Relaxed structures from a DFT study of an adlayer of IrCp on Ir(111)

They can include metastable forms and reference structures, such as a clean host or a free molecule. Learned potentials proposed many of the starting structures, and made any amorphous part.

A slab (C5H5Ir151), relaxed in rev-vdW-DF2 with the first 100 atoms held:
161
Lattice="13.643 0 0 -6.8215 11.8152 0 0 0 32.5" pbc="T T F"
Ir 1.364 0.788 6
Ir 4.093 0.788 6
Ir 6.821 0.788 6
Ir 9.55 0.788 6
Ir 12.279 0.788 6
Ir 0 3.151 6
Ir 2.729 3.151 6
Ir 5.457 3.151 6
Ir 8.186 3.151 6
Ir 10.914 3.151 6
Ir -1.364 5.514 6
Ir 1.364 5.514 6
Ir 4.093 5.514 6
Ir 6.822 5.514 6
Ir 9.55 5.514 6
Ir -2.729 7.877 6
Ir 0 7.877 6
Ir 2.729 7.877 6
Ir 5.457 7.877 6
Ir 8.186 7.877 6
Ir -4.093 10.24 6
Ir -1.364 10.24 6
Ir 1.364 10.24 6
Ir 4.093 10.24 6
Ir 6.822 10.24 6
Ir 0 0 8.228
Ir 2.729 0 8.228
Ir 5.457 0 8.228
Ir 8.186 0 8.228
Ir 10.914 0 8.228
Ir -1.364 2.363 8.228
Ir 1.364 2.363 8.228
Ir 4.093 2.363 8.228
Ir 6.822 2.363 8.228
Ir 9.55 2.363 8.228
Ir -2.729 4.726 8.228
Ir 0 4.726 8.228
Ir 2.729 4.726 8.228
Ir 5.457 4.726 8.228
Ir 8.186 4.726 8.228
Ir -4.093 7.089 8.228
Ir -1.364 7.089 8.228
Ir 1.364 7.089 8.228
Ir 4.093 7.089 8.228
Ir 6.821 7.089 8.228
Ir -5.457 9.452 8.228
Ir -2.729 9.452 8.228
Ir 0 9.452 8.228
Ir 2.729 9.452 8.228
Ir 5.457 9.452 8.228
Ir 0 1.575 10.456
Ir 2.729 1.575 10.456
Ir 5.457 1.575 10.456
Ir 8.186 1.575 10.456
Ir 10.914 1.575 10.456
Ir -1.364 3.938 10.456
Ir 1.364 3.938 10.456
Ir 4.093 3.938 10.456
Ir 6.822 3.938 10.456
Ir 9.55 3.938 10.456
Ir -2.729 6.301 10.456
Ir 0 6.301 10.456
Ir 2.729 6.301 10.456
Ir 5.457 6.301 10.456
Ir 8.186 6.301 10.456
Ir -4.093 8.665 10.456
Ir -1.364 8.665 10.456
Ir 1.364 8.665 10.456
Ir 4.093 8.665 10.456
Ir 6.821 8.665 10.456
Ir -5.457 11.027 10.456
Ir -2.729 11.027 10.456
Ir 0 11.027 10.456
Ir 2.729 11.027 10.456
Ir 5.457 11.027 10.456
Ir 1.364 0.788 12.684
Ir 4.093 0.788 12.684
Ir 6.821 0.788 12.684
Ir 9.55 0.788 12.684
Ir 12.279 0.788 12.684
Ir 0 3.151 12.684
Ir 2.729 3.151 12.684
Ir 5.457 3.151 12.684
Ir 8.186 3.151 12.684
Ir 10.914 3.151 12.684
Ir -1.364 5.514 12.684
Ir 1.364 5.514 12.684
Ir 4.093 5.514 12.684
Ir 6.822 5.514 12.684
Ir 9.55 5.514 12.684
Ir -2.729 7.877 12.684
Ir 0 7.877 12.684
Ir 2.729 7.877 12.684
Ir 5.457 7.877 12.684
Ir 8.186 7.877 12.684
Ir -4.093 10.24 12.684
Ir -1.364 10.24 12.684
Ir 1.364 10.24 12.684
Ir 4.093 10.24 12.684
Ir 6.822 10.24 12.684
Ir 2.731 0 14.903
Ir 8.188 0 14.903
Ir -1.363 2.365 14.904
Ir 1.366 2.361 14.903
Ir 4.095 2.362 14.902
Ir 6.823 2.362 14.903
Ir 9.551 2.361 14.903
Ir -2.719 4.732 14.913
Ir -0.006 4.734 14.914
Ir 2.729 4.726 14.902
Ir 5.459 4.725 14.902
Ir 8.189 4.725 14.901
Ir -4.08 7.09 14.914
Ir -1.361 7.087 14.908
Ir 1.355 7.091 14.914
Ir 4.096 7.089 14.903
Ir 6.823 7.088 14.903
Ir -5.451 9.449 14.902
Ir -2.723 9.44 14.913
Ir -0.001 9.441 14.913
Ir 2.727 9.45 14.904
Ir 5.46 9.452 14.901
Ir -6.82 11.813 14.901
Ir -1.362 11.813 14.901
Ir 4.096 11.813 14.9
Ir 0.003 1.567 17.091
Ir 2.732 1.575 17.087
Ir 5.457 1.583 17.088
Ir 8.187 1.575 17.087
Ir 10.912 1.567 17.09
Ir -1.365 3.904 17.087
Ir 1.367 3.931 17.088
Ir 4.101 3.934 17.087
Ir 6.815 3.935 17.088
Ir 9.545 3.928 17.092
Ir -2.813 6.25 17.136
Ir 0.083 6.253 17.14
Ir 2.737 6.303 17.088
Ir 5.459 6.298 17.087
Ir 8.179 6.301 17.09
Ir -4.117 8.678 17.085
Ir 1.393 8.682 17.087
Ir 4.101 8.666 17.091
Ir 6.815 8.666 17.09
Ir -1.363 8.764 17.135
Ir -5.462 11.032 17.09
Ir -2.732 11.034 17.089
Ir 0.006 11.037 17.092
Ir 2.734 11.034 17.09
Ir 5.46 11.026 17.085
Ir -1.364 7.091 19.048
H -0.397 5.016 20.907
H -3.062 5.522 20.87
C -0.862 5.998 20.925
C -2.272 6.267 20.903
C -0.171 7.258 20.924
H 0.907 7.396 20.905
C -2.456 7.691 20.906
H -3.409 8.212 20.867
C -1.157 8.302 20.901
H -0.955 9.369 20.866

A slab (C5H5Ir151), relaxed in rev-vdW-DF2 with the first 100 atoms held:
161
Lattice="13.643 0 0 -6.8215 11.8152 0 0 0 32.5" pbc="T T F"
Ir 1.364 0.788 6
Ir 4.093 0.788 6
Ir 6.821 0.788 6
Ir 9.55 0.788 6
Ir 12.279 0.788 6
Ir 0 3.151 6
Ir 2.729 3.151 6
Ir 5.457 3.151 6
Ir 8.186 3.151 6
Ir 10.914 3.151 6
Ir -1.364 5.514 6
Ir 1.364 5.514 6
Ir 4.093 5.514 6
Ir 6.822 5.514 6
Ir 9.55 5.514 6
Ir -2.729 7.877 6
Ir 0 7.877 6
Ir 2.729 7.877 6
Ir 5.457 7.877 6
Ir 8.186 7.877 6
Ir -4.093 10.24 6
Ir -1.364 10.24 6
Ir 1.364 10.24 6
Ir 4.093 10.24 6
Ir 6.822 10.24 6
Ir 0 0 8.228
Ir 2.729 0 8.228
Ir 5.457 0 8.228
Ir 8.186 0 8.228
Ir 10.914 0 8.228
Ir -1.364 2.363 8.228
Ir 1.364 2.363 8.228
Ir 4.093 2.363 8.228
Ir 6.822 2.363 8.228
Ir 9.55 2.363 8.228
Ir -2.729 4.726 8.228
Ir 0 4.726 8.228
Ir 2.729 4.726 8.228
Ir 5.457 4.726 8.228
Ir 8.186 4.726 8.228
Ir -4.093 7.089 8.228
Ir -1.364 7.089 8.228
Ir 1.364 7.089 8.228
Ir 4.093 7.089 8.228
Ir 6.821 7.089 8.228
Ir -5.457 9.452 8.228
Ir -2.729 9.452 8.228
Ir 0 9.452 8.228
Ir 2.729 9.452 8.228
Ir 5.457 9.452 8.228
Ir 0 1.575 10.456
Ir 2.729 1.575 10.456
Ir 5.457 1.575 10.456
Ir 8.186 1.575 10.456
Ir 10.914 1.575 10.456
Ir -1.364 3.938 10.456
Ir 1.364 3.938 10.456
Ir 4.093 3.938 10.456
Ir 6.822 3.938 10.456
Ir 9.55 3.938 10.456
Ir -2.729 6.301 10.456
Ir 0 6.301 10.456
Ir 2.729 6.301 10.456
Ir 5.457 6.301 10.456
Ir 8.186 6.301 10.456
Ir -4.093 8.665 10.456
Ir -1.364 8.665 10.456
Ir 1.364 8.665 10.456
Ir 4.093 8.665 10.456
Ir 6.821 8.665 10.456
Ir -5.457 11.027 10.456
Ir -2.729 11.027 10.456
Ir 0 11.027 10.456
Ir 2.729 11.027 10.456
Ir 5.457 11.027 10.456
Ir 1.364 0.788 12.684
Ir 4.093 0.788 12.684
Ir 6.821 0.788 12.684
Ir 9.55 0.788 12.684
Ir 12.279 0.788 12.684
Ir 0 3.151 12.684
Ir 2.729 3.151 12.684
Ir 5.457 3.151 12.684
Ir 8.186 3.151 12.684
Ir 10.914 3.151 12.684
Ir -1.364 5.514 12.684
Ir 1.364 5.514 12.684
Ir 4.093 5.514 12.684
Ir 6.822 5.514 12.684
Ir 9.55 5.514 12.684
Ir -2.729 7.877 12.684
Ir 0 7.877 12.684
Ir 2.729 7.877 12.684
Ir 5.457 7.877 12.684
Ir 8.186 7.877 12.684
Ir -4.093 10.24 12.684
Ir -1.364 10.24 12.684
Ir 1.364 10.24 12.684
Ir 4.093 10.24 12.684
Ir 6.822 10.24 12.684
Ir 0.002 -0.001 14.903
Ir 5.459 0.003 14.904
Ir 10.916 -0.001 14.902
Ir -1.363 2.362 14.902
Ir 1.367 2.362 14.901
Ir 4.102 2.37 14.914
Ir 6.815 2.37 14.914
Ir 9.551 2.362 14.902
Ir -2.726 4.726 14.903
Ir 0.001 4.724 14.903
Ir 2.742 4.727 14.913
Ir 5.461 4.724 14.908
Ir 8.177 4.728 14.914
Ir -1.362 7.089 14.901
Ir 1.37 7.086 14.902
Ir 4.099 7.077 14.914
Ir 6.82 7.078 14.914
Ir 9.549 7.087 14.904
Ir 5.46 9.45 14.901
Ir -5.455 9.452 14.904
Ir -2.725 9.45 14.9
Ir 0.002 9.45 14.901
Ir 2.731 9.451 14.903
Ir -4.092 11.813 14.904
Ir 1.366 11.813 14.903
Ir 5.457 1.542 17.087
Ir -0.006 1.572 17.088
Ir 2.723 1.565 17.092
Ir 8.189 1.567 17.088
Ir 10.923 1.571 17.087
Ir -1.362 3.935 17.087
Ir 1.357 3.938 17.089
Ir 4.007 3.889 17.135
Ir 6.908 3.889 17.138
Ir 9.559 3.94 17.088
Ir -2.72 6.303 17.091
Ir -0.007 6.303 17.09
Ir 2.704 6.316 17.084
Ir 8.215 6.318 17.087
Ir 5.458 6.398 17.138
Ir -4.087 8.671 17.09
Ir -1.362 8.663 17.085
Ir 1.359 8.67 17.09
Ir 4.09 8.67 17.09
Ir 6.827 8.674 17.093
Ir -5.457 11.027 17.087
Ir -2.731 11.019 17.09
Ir 0.003 11.02 17.091
Ir 2.732 11.027 17.087
Ir 5.457 11.035 17.088
Ir 5.459 4.717 19.048
H 4.929 2.462 20.878
C 5.172 3.521 20.911
H 7.424 3.529 20.887
C 6.491 4.087 20.911
H 3.146 4.507 20.863
C 4.228 4.604 20.901
C 6.365 5.516 20.927
C 4.964 5.835 20.911
H 7.183 6.232 20.908
H 4.538 6.835 20.882

A slab (C10H10Ir152), relaxed in rev-vdW-DF2 with the first 100 atoms held:
172
Lattice="13.643 0 0 -6.8215 11.8152 0 0 0 32.5" pbc="T T F"
Ir 1.364 0.788 6
Ir 4.093 0.788 6
Ir 6.821 0.788 6
Ir 9.55 0.788 6
Ir 12.279 0.788 6
Ir 0 3.151 6
Ir 2.729 3.151 6
Ir 5.457 3.151 6
Ir 8.186 3.151 6
Ir 10.914 3.151 6
Ir -1.364 5.514 6
Ir 1.364 5.514 6
Ir 4.093 5.514 6
Ir 6.822 5.514 6
Ir 9.55 5.514 6
Ir -2.729 7.877 6
Ir 0 7.877 6
Ir 2.729 7.877 6
Ir 5.457 7.877 6
Ir 8.186 7.877 6
Ir -4.093 10.24 6
Ir -1.364 10.24 6
Ir 1.364 10.24 6
Ir 4.093 10.24 6
Ir 6.822 10.24 6
Ir 0 0 8.228
Ir 2.729 0 8.228
Ir 5.457 0 8.228
Ir 8.186 0 8.228
Ir 10.914 0 8.228
Ir -1.364 2.363 8.228
Ir 1.364 2.363 8.228
Ir 4.093 2.363 8.228
Ir 6.822 2.363 8.228
Ir 9.55 2.363 8.228
Ir -2.729 4.726 8.228
Ir 0 4.726 8.228
Ir 2.729 4.726 8.228
Ir 5.457 4.726 8.228
Ir 8.186 4.726 8.228
Ir -4.093 7.089 8.228
Ir -1.364 7.089 8.228
Ir 1.364 7.089 8.228
Ir 4.093 7.089 8.228
Ir 6.821 7.089 8.228
Ir -5.457 9.452 8.228
Ir -2.729 9.452 8.228
Ir 0 9.452 8.228
Ir 2.729 9.452 8.228
Ir 5.457 9.452 8.228
Ir 0 1.575 10.456
Ir 2.729 1.575 10.456
Ir 5.457 1.575 10.456
Ir 8.186 1.575 10.456
Ir 10.914 1.575 10.456
Ir -1.364 3.938 10.456
Ir 1.364 3.938 10.456
Ir 4.093 3.938 10.456
Ir 6.822 3.938 10.456
Ir 9.55 3.938 10.456
Ir -2.729 6.301 10.456
Ir 0 6.301 10.456
Ir 2.729 6.301 10.456
Ir 5.457 6.301 10.456
Ir 8.186 6.301 10.456
Ir -4.093 8.665 10.456
Ir -1.364 8.665 10.456
Ir 1.364 8.665 10.456
Ir 4.093 8.665 10.456
Ir 6.821 8.665 10.456
Ir -5.457 11.027 10.456
Ir -2.729 11.027 10.456
Ir 0 11.027 10.456
Ir 2.729 11.027 10.456
Ir 5.457 11.027 10.456
Ir 1.364 0.788 12.684
Ir 4.093 0.788 12.684
Ir 6.821 0.788 12.684
Ir 9.55 0.788 12.684
Ir 12.279 0.788 12.684
Ir 0 3.151 12.684
Ir 2.729 3.151 12.684
Ir 5.457 3.151 12.684
Ir 8.186 3.151 12.684
Ir 10.914 3.151 12.684
Ir -1.364 5.514 12.684
Ir 1.364 5.514 12.684
Ir 4.093 5.514 12.684
Ir 6.822 5.514 12.684
Ir 9.55 5.514 12.684
Ir -2.729 7.877 12.684
Ir 0 7.877 12.684
Ir 2.729 7.877 12.684
Ir 5.457 7.877 12.684
Ir 8.186 7.877 12.684
Ir -4.093 10.24 12.684
Ir -1.364 10.24 12.684
Ir 1.364 10.24 12.684
Ir 4.093 10.24 12.684
Ir 6.822 10.24 12.684
Ir 2.73 0.001 14.903
Ir 8.197 0.003 14.912
Ir 13.632 0.002 14.91
Ir 1.363 2.36 14.903
Ir 4.094 2.363 14.899
Ir 6.826 2.36 14.901
Ir 9.553 2.352 14.912
Ir 12.276 2.356 14.912
Ir -2.719 4.732 14.91
Ir -0.007 4.735 14.912
Ir 2.73 4.725 14.898
Ir 5.458 4.725 14.898
Ir 8.188 4.726 14.9
Ir -4.082 7.091 14.91
Ir -1.362 7.088 14.906
Ir 1.353 7.09 14.912
Ir 4.095 7.092 14.903
Ir 6.822 7.087 14.903
Ir -2.725 9.441 14.909
Ir 0 9.441 14.91
Ir -5.454 9.45 14.899
Ir 2.734 9.458 14.912
Ir 5.45 9.46 14.911
Ir -1.363 11.813 14.9
Ir 4.095 11.814 14.904
Ir 0.031 1.586 17.088
Ir 2.739 1.577 17.09
Ir 5.451 1.585 17.089
Ir 8.161 1.59 17.082
Ir 10.912 1.655 17.137
Ir -1.359 3.917 17.088
Ir 1.372 3.937 17.089
Ir 4.102 3.933 17.084
Ir 6.81 3.939 17.089
Ir 9.544 3.935 17.093
Ir -2.809 6.261 17.134
Ir 0.082 6.254 17.138
Ir 2.734 6.295 17.089
Ir 5.461 6.291 17.09
Ir 8.183 6.302 17.088
Ir 4.099 8.633 17.089
Ir -4.111 8.675 17.081
Ir 1.386 8.67 17.088
Ir 6.817 8.66 17.089
Ir -1.369 8.754 17.134
Ir -5.455 11.034 17.089
Ir -2.731 11.029 17.088
Ir -0.001 11.034 17.093
Ir 2.658 10.99 17.137
Ir 5.536 10.982 17.134
Ir -1.362 7.082 19.059
Ir 4.105 11.809 19.066
C 12.142 0.036 20.929
H 13.228 0.071 20.898
C 9.908 0.683 20.931
C 11.26 1.168 20.921
H 9.009 1.293 20.897
H 11.563 2.211 20.886
H -0.195 5.113 20.906
H -2.903 5.362 20.875
C -0.755 6.045 20.928
C -2.184 6.177 20.912
C -0.188 7.364 20.932
C -2.504 7.578 20.914
H 0.873 7.6 20.909
H -3.502 8.005 20.871
C -1.269 8.309 20.907
H -1.173 9.391 20.867
H 4.884 9.64 20.901
H 2.279 10.399 20.883
C 4.515 10.662 20.931
C 3.138 11.064 20.919

A slab (C10H10Ir152), relaxed in rev-vdW-DF2 with the first 100 atoms held:
172
Lattice="13.643 0 0 -6.8215 11.8152 0 0 0 32.5" pbc="T T F"
Ir 1.364 0.788 6
Ir 4.093 0.788 6
Ir 6.821 0.788 6
Ir 9.55 0.788 6
Ir 12.279 0.788 6
Ir 0 3.151 6
Ir 2.729 3.151 6
Ir 5.457 3.151 6
Ir 8.186 3.151 6
Ir 10.914 3.151 6
Ir -1.364 5.514 6
Ir 1.364 5.514 6
Ir 4.093 5.514 6
Ir 6.822 5.514 6
Ir 9.55 5.514 6
Ir -2.729 7.877 6
Ir 0 7.877 6
Ir 2.729 7.877 6
Ir 5.457 7.877 6
Ir 8.186 7.877 6
Ir -4.093 10.24 6
Ir -1.364 10.24 6
Ir 1.364 10.24 6
Ir 4.093 10.24 6
Ir 6.822 10.24 6
Ir 0 0 8.228
Ir 2.729 0 8.228
Ir 5.457 0 8.228
Ir 8.186 0 8.228
Ir 10.914 0 8.228
Ir -1.364 2.363 8.228
Ir 1.364 2.363 8.228
Ir 4.093 2.363 8.228
Ir 6.822 2.363 8.228
Ir 9.55 2.363 8.228
Ir -2.729 4.726 8.228
Ir 0 4.726 8.228
Ir 2.729 4.726 8.228
Ir 5.457 4.726 8.228
Ir 8.186 4.726 8.228
Ir -4.093 7.089 8.228
Ir -1.364 7.089 8.228
Ir 1.364 7.089 8.228
Ir 4.093 7.089 8.228
Ir 6.821 7.089 8.228
Ir -5.457 9.452 8.228
Ir -2.729 9.452 8.228
Ir 0 9.452 8.228
Ir 2.729 9.452 8.228
Ir 5.457 9.452 8.228
Ir 0 1.575 10.456
Ir 2.729 1.575 10.456
Ir 5.457 1.575 10.456
Ir 8.186 1.575 10.456
Ir 10.914 1.575 10.456
Ir -1.364 3.938 10.456
Ir 1.364 3.938 10.456
Ir 4.093 3.938 10.456
Ir 6.822 3.938 10.456
Ir 9.55 3.938 10.456
Ir -2.729 6.301 10.456
Ir 0 6.301 10.456
Ir 2.729 6.301 10.456
Ir 5.457 6.301 10.456
Ir 8.186 6.301 10.456
Ir -4.093 8.665 10.456
Ir -1.364 8.665 10.456
Ir 1.364 8.665 10.456
Ir 4.093 8.665 10.456
Ir 6.821 8.665 10.456
Ir -5.457 11.027 10.456
Ir -2.729 11.027 10.456
Ir 0 11.027 10.456
Ir 2.729 11.027 10.456
Ir 5.457 11.027 10.456
Ir 1.364 0.788 12.684
Ir 4.093 0.788 12.684
Ir 6.821 0.788 12.684
Ir 9.55 0.788 12.684
Ir 12.279 0.788 12.684
Ir 0 3.151 12.684
Ir 2.729 3.151 12.684
Ir 5.457 3.151 12.684
Ir 8.186 3.151 12.684
Ir 10.914 3.151 12.684
Ir -1.364 5.514 12.684
Ir 1.364 5.514 12.684
Ir 4.093 5.514 12.684
Ir 6.822 5.514 12.684
Ir 9.55 5.514 12.684
Ir -2.729 7.877 12.684
Ir 0 7.877 12.684
Ir 2.729 7.877 12.684
Ir 5.457 7.877 12.684
Ir 8.186 7.877 12.684
Ir -4.093 10.24 12.684
Ir -1.364 10.24 12.684
Ir 1.364 10.24 12.684
Ir 4.093 10.24 12.684
Ir 6.822 10.24 12.684
Ir 2.737 0.007 14.91
Ir 5.45 0.007 14.91
Ir 8.186 0.001 14.902
Ir 10.916 -0.001 14.898
Ir -1.364 2.365 14.903
Ir 1.376 2.364 14.911
Ir 4.095 2.362 14.905
Ir 6.811 2.366 14.912
Ir 9.551 2.362 14.903
Ir -2.719 4.733 14.91
Ir -0.003 4.732 14.911
Ir 2.732 4.715 14.91
Ir 5.456 4.716 14.909
Ir 8.185 4.724 14.901
Ir -4.08 7.091 14.91
Ir -1.361 7.087 14.904
Ir 1.355 7.092 14.913
Ir 4.095 7.088 14.901
Ir 6.823 7.089 14.903
Ir -5.454 9.448 14.901
Ir -2.724 9.444 14.912
Ir -0.001 9.441 14.912
Ir 2.727 9.45 14.9
Ir 5.459 9.452 14.9
Ir -6.82 11.814 14.897
Ir 2.649 1.526 17.135
Ir 5.534 1.537 17.138
Ir -0.006 1.568 17.091
Ir 8.191 1.577 17.087
Ir 10.912 1.565 17.089
Ir -1.372 3.907 17.087
Ir 1.343 3.944 17.082
Ir 9.552 3.931 17.095
Ir 4.1 4.028 17.134
Ir 6.843 3.953 17.085
Ir -2.806 6.255 17.131
Ir 0.07 6.263 17.14
Ir 2.731 6.306 17.088
Ir 5.463 6.307 17.092
Ir 8.184 6.309 17.091
Ir -4.121 8.672 17.086
Ir -1.361 8.745 17.139
Ir 1.396 8.683 17.085
Ir 4.099 8.674 17.09
Ir 6.814 8.666 17.088
Ir -5.469 11.023 17.093
Ir -2.735 11.002 17.085
Ir 0.005 11.03 17.092
Ir 2.741 11.029 17.089
Ir 5.451 11.023 17.084
Ir 4.09 2.365 19.06
Ir -1.366 7.089 19.066
H 2.22 0.974 20.849
H 4.817 0.19 20.91
C 4.458 1.216 20.933
C 3.084 1.631 20.898
C 5.277 2.396 20.94
H 6.364 2.419 20.927
C 3.051 3.066 20.909
C 4.408 3.538 20.918
H 2.158 3.684 20.859
H 4.721 4.578 20.887
H -1.028 4.804 20.904
C -1.198 5.877 20.934
H -3.443 6.031 20.858
C -2.478 6.528 20.907
H 0.888 6.736 20.916
C -0.187 6.898 20.936
C -2.262 7.946 20.924
C -0.844 8.175 20.931
H -3.035 8.709 20.882
H -0.349 9.143 20.906

A slab (C10H10Ir152), relaxed in rev-vdW-DF2 with the first 100 atoms held:
172
Lattice="13.643 0 0 -6.8215 11.8152 0 0 0 32.5" pbc="T T F"
Ir 1.364 0.788 6
Ir 4.093 0.788 6
Ir 6.821 0.788 6
Ir 9.55 0.788 6
Ir 12.279 0.788 6
Ir 0 3.151 6
Ir 2.729 3.151 6
Ir 5.457 3.151 6
Ir 8.186 3.151 6
Ir 10.914 3.151 6
Ir -1.364 5.514 6
Ir 1.364 5.514 6
Ir 4.093 5.514 6
Ir 6.822 5.514 6
Ir 9.55 5.514 6
Ir -2.729 7.877 6
Ir 0 7.877 6
Ir 2.729 7.877 6
Ir 5.457 7.877 6
Ir 8.186 7.877 6
Ir -4.093 10.24 6
Ir -1.364 10.24 6
Ir 1.364 10.24 6
Ir 4.093 10.24 6
Ir 6.822 10.24 6
Ir 0 0 8.228
Ir 2.729 0 8.228
Ir 5.457 0 8.228
Ir 8.186 0 8.228
Ir 10.914 0 8.228
Ir -1.364 2.363 8.228
Ir 1.364 2.363 8.228
Ir 4.093 2.363 8.228
Ir 6.822 2.363 8.228
Ir 9.55 2.363 8.228
Ir -2.729 4.726 8.228
Ir 0 4.726 8.228
Ir 2.729 4.726 8.228
Ir 5.457 4.726 8.228
Ir 8.186 4.726 8.228
Ir -4.093 7.089 8.228
Ir -1.364 7.089 8.228
Ir 1.364 7.089 8.228
Ir 4.093 7.089 8.228
Ir 6.821 7.089 8.228
Ir -5.457 9.452 8.228
Ir -2.729 9.452 8.228
Ir 0 9.452 8.228
Ir 2.729 9.452 8.228
Ir 5.457 9.452 8.228
Ir 0 1.575 10.456
Ir 2.729 1.575 10.456
Ir 5.457 1.575 10.456
Ir 8.186 1.575 10.456
Ir 10.914 1.575 10.456
Ir -1.364 3.938 10.456
Ir 1.364 3.938 10.456
Ir 4.093 3.938 10.456
Ir 6.822 3.938 10.456
Ir 9.55 3.938 10.456
Ir -2.729 6.301 10.456
Ir 0 6.301 10.456
Ir 2.729 6.301 10.456
Ir 5.457 6.301 10.456
Ir 8.186 6.301 10.456
Ir -4.093 8.665 10.456
Ir -1.364 8.665 10.456
Ir 1.364 8.665 10.456
Ir 4.093 8.665 10.456
Ir 6.821 8.665 10.456
Ir -5.457 11.027 10.456
Ir -2.729 11.027 10.456
Ir 0 11.027 10.456
Ir 2.729 11.027 10.456
Ir 5.457 11.027 10.456
Ir 1.364 0.788 12.684
Ir 4.093 0.788 12.684
Ir 6.821 0.788 12.684
Ir 9.55 0.788 12.684
Ir 12.279 0.788 12.684
Ir 0 3.151 12.684
Ir 2.729 3.151 12.684
Ir 5.457 3.151 12.684
Ir 8.186 3.151 12.684
Ir 10.914 3.151 12.684
Ir -1.364 5.514 12.684
Ir 1.364 5.514 12.684
Ir 4.093 5.514 12.684
Ir 6.822 5.514 12.684
Ir 9.55 5.514 12.684
Ir -2.729 7.877 12.684
Ir 0 7.877 12.684
Ir 2.729 7.877 12.684
Ir 5.457 7.877 12.684
Ir 8.186 7.877 12.684
Ir -4.093 10.24 12.684
Ir -1.364 10.24 12.684
Ir 1.364 10.24 12.684
Ir 4.093 10.24 12.684
Ir 6.822 10.24 12.684
Ir -0.003 0.006 14.911
Ir 10.924 0.007 14.909
Ir -1.361 2.361 14.904
Ir 1.355 2.366 14.913
Ir 4.095 2.362 14.901
Ir 6.823 2.363 14.903
Ir 9.564 2.365 14.91
Ir -2.724 4.718 14.912
Ir -0.001 4.715 14.912
Ir 2.727 4.724 14.9
Ir 5.459 4.726 14.9
Ir 8.189 4.722 14.901
Ir -4.085 7.097 14.911
Ir -1.371 7.096 14.91
Ir 1.365 7.09 14.901
Ir 4.095 7.088 14.898
Ir 6.823 7.088 14.897
Ir -5.446 9.453 14.911
Ir -2.726 9.451 14.905
Ir -0.01 9.456 14.912
Ir 2.73 9.451 14.903
Ir 5.457 9.454 14.903
Ir -4.09 11.804 14.91
Ir -1.366 11.805 14.91
Ir 1.364 11.814 14.9
Ir 0.068 1.538 17.141
Ir 10.838 1.528 17.13
Ir 2.731 1.579 17.089
Ir 5.463 1.581 17.092
Ir 8.184 1.582 17.091
Ir 4.099 3.948 17.09
Ir 6.814 3.94 17.088
Ir 9.522 3.946 17.087
Ir -1.36 4.021 17.139
Ir 1.396 3.957 17.085
Ir -2.735 6.277 17.085
Ir 0.006 6.304 17.092
Ir 2.741 6.303 17.089
Ir 5.452 6.297 17.084
Ir 8.174 6.297 17.093
Ir -4.173 8.617 17.136
Ir -1.286 8.625 17.136
Ir 1.37 8.666 17.086
Ir 4.091 8.654 17.089
Ir 6.816 8.657 17.091
Ir -5.479 11.034 17.082
Ir 0.022 11.042 17.085
Ir 2.731 11.02 17.095
Ir 5.449 10.996 17.087
Ir -2.723 11.116 17.135
Ir 12.274 2.366 19.066
Ir -2.727 9.45 19.06
H 13.072 0.21 20.912
H 10.455 0.907 20.859
C 12.683 1.224 20.938
C 11.296 1.593 20.907
C -0.182 2.432 20.944
H 0.903 2.496 20.93
C 11.212 3.027 20.918
C -1.091 3.544 20.924
H 10.298 3.613 20.871
H -0.808 4.593 20.893
H -2.824 7.138 20.889
C -2.784 8.224 20.924
H -0.572 8.659 20.893
H -4.958 8.808 20.864
C -1.594 9.03 20.921
C -3.915 9.11 20.907
C -1.989 10.41 20.93
C -3.425 10.459 20.921
H -1.321 11.267 20.905
H -4.031 11.36 20.886
